Relaxed point defects in La5RhSn4 (Cmcm)

Each is one defect in a periodic cell, named by the atoms that it adds and removes. Nearby atoms may have rearranged, and its site needn't be the most stable one. Unless it was free, the lattice is the bulk crystal's, which may come from another functional.

One Sn vacancy (La40Rh8Sn31, net moment 0.4 μB), relaxed in r2SCAN:
79
Lattice="-9.2643 0 0 -9.2643 11.8227 0 -18.5287 0 -22.4405" pbc="T T T"
La -27.793 1.635 -21.316
La -23.161 1.631 -21.311
Sn -27.793 4.936 -21.272
Sn -23.161 4.943 -21.27
La -30.106 7.539 -21.303
La -25.48 7.539 -21.303
Sn -34.739 10.845 -21.274
Sn -30.111 10.845 -21.274
Sn -25.475 0.903 -18.991
Sn -20.847 0.903 -18.991
Sn -27.793 6.801 -18.97
Sn -23.161 6.816 -18.977
La -25.483 4.329 -18.79
La -20.839 4.329 -18.79
La -32.425 10.234 -18.765
La -27.793 10.254 -18.775
La -23.161 1.848 -16.837
La -18.529 1.851 -16.834
Rh -23.161 4.847 -16.825
Rh -18.529 4.814 -16.806
La -25.481 7.802 -16.814
La -20.841 7.802 -16.814
Rh -30.083 10.778 -16.822
Rh -25.503 10.778 -16.822
La -20.899 4.353 -14.97
La -16.158 4.353 -14.97
La -27.793 10.242 -14.89
La -23.161 10.261 -14.871
Sn -20.839 0.93 -14.658
Sn -16.218 0.93 -14.658
Sn -23.161 6.861 -14.652
Sn -18.529 6.757 -14.648
Sn -23.161 4.946 -12.357
Sn -25.489 10.84 -12.381
Sn -20.833 10.84 -12.381
La -18.529 1.658 -12.331
La -13.897 1.658 -12.329
La -20.779 7.501 -12.349
La -16.279 7.501 -12.349
Sn -16.227 0.972 -10.053
Sn -11.566 0.972 -10.053
La -20.8 4.29 -10.06
La -16.257 4.29 -10.06
Sn -18.529 6.816 -10.056
Sn -13.897 6.884 -10.064
La -23.161 10.188 -10.093
La -18.529 10.158 -10.065
Sn -13.897 4.994 -7.78
Sn -20.849 10.917 -7.763
Sn -16.209 10.917 -7.763
Sn -18.529 5.013 -7.704
La -13.897 1.583 -7.565
La -9.264 1.588 -7.56
La -20.829 7.485 -7.56
La -16.228 7.485 -7.56
Rh -11.579 1.04 -5.606
Rh -6.95 1.04 -5.606
La -16.198 4.01 -5.607
La -11.595 4.01 -5.607
Rh -18.529 7 -5.584
Rh -13.897 6.976 -5.621
La -13.897 9.935 -5.611
La -18.529 9.966 -5.598
La -9.264 1.572 -3.667
La -4.632 1.571 -3.677
La -16.216 7.482 -3.673
La -11.577 7.482 -3.673
Sn -13.897 5.006 -3.457
Sn -9.264 5 -3.46
Sn -16.208 10.912 -3.451
Sn -11.585 10.912 -3.451
Sn -6.946 0.969 -1.168
Sn -2.318 0.969 -1.168
Sn -13.897 6.879 -1.169
Sn -9.264 6.878 -1.168
La -11.579 4.277 -1.136
La -6.95 4.277 -1.136
La -13.897 10.183 -1.132
La -9.264 10.182 -1.125
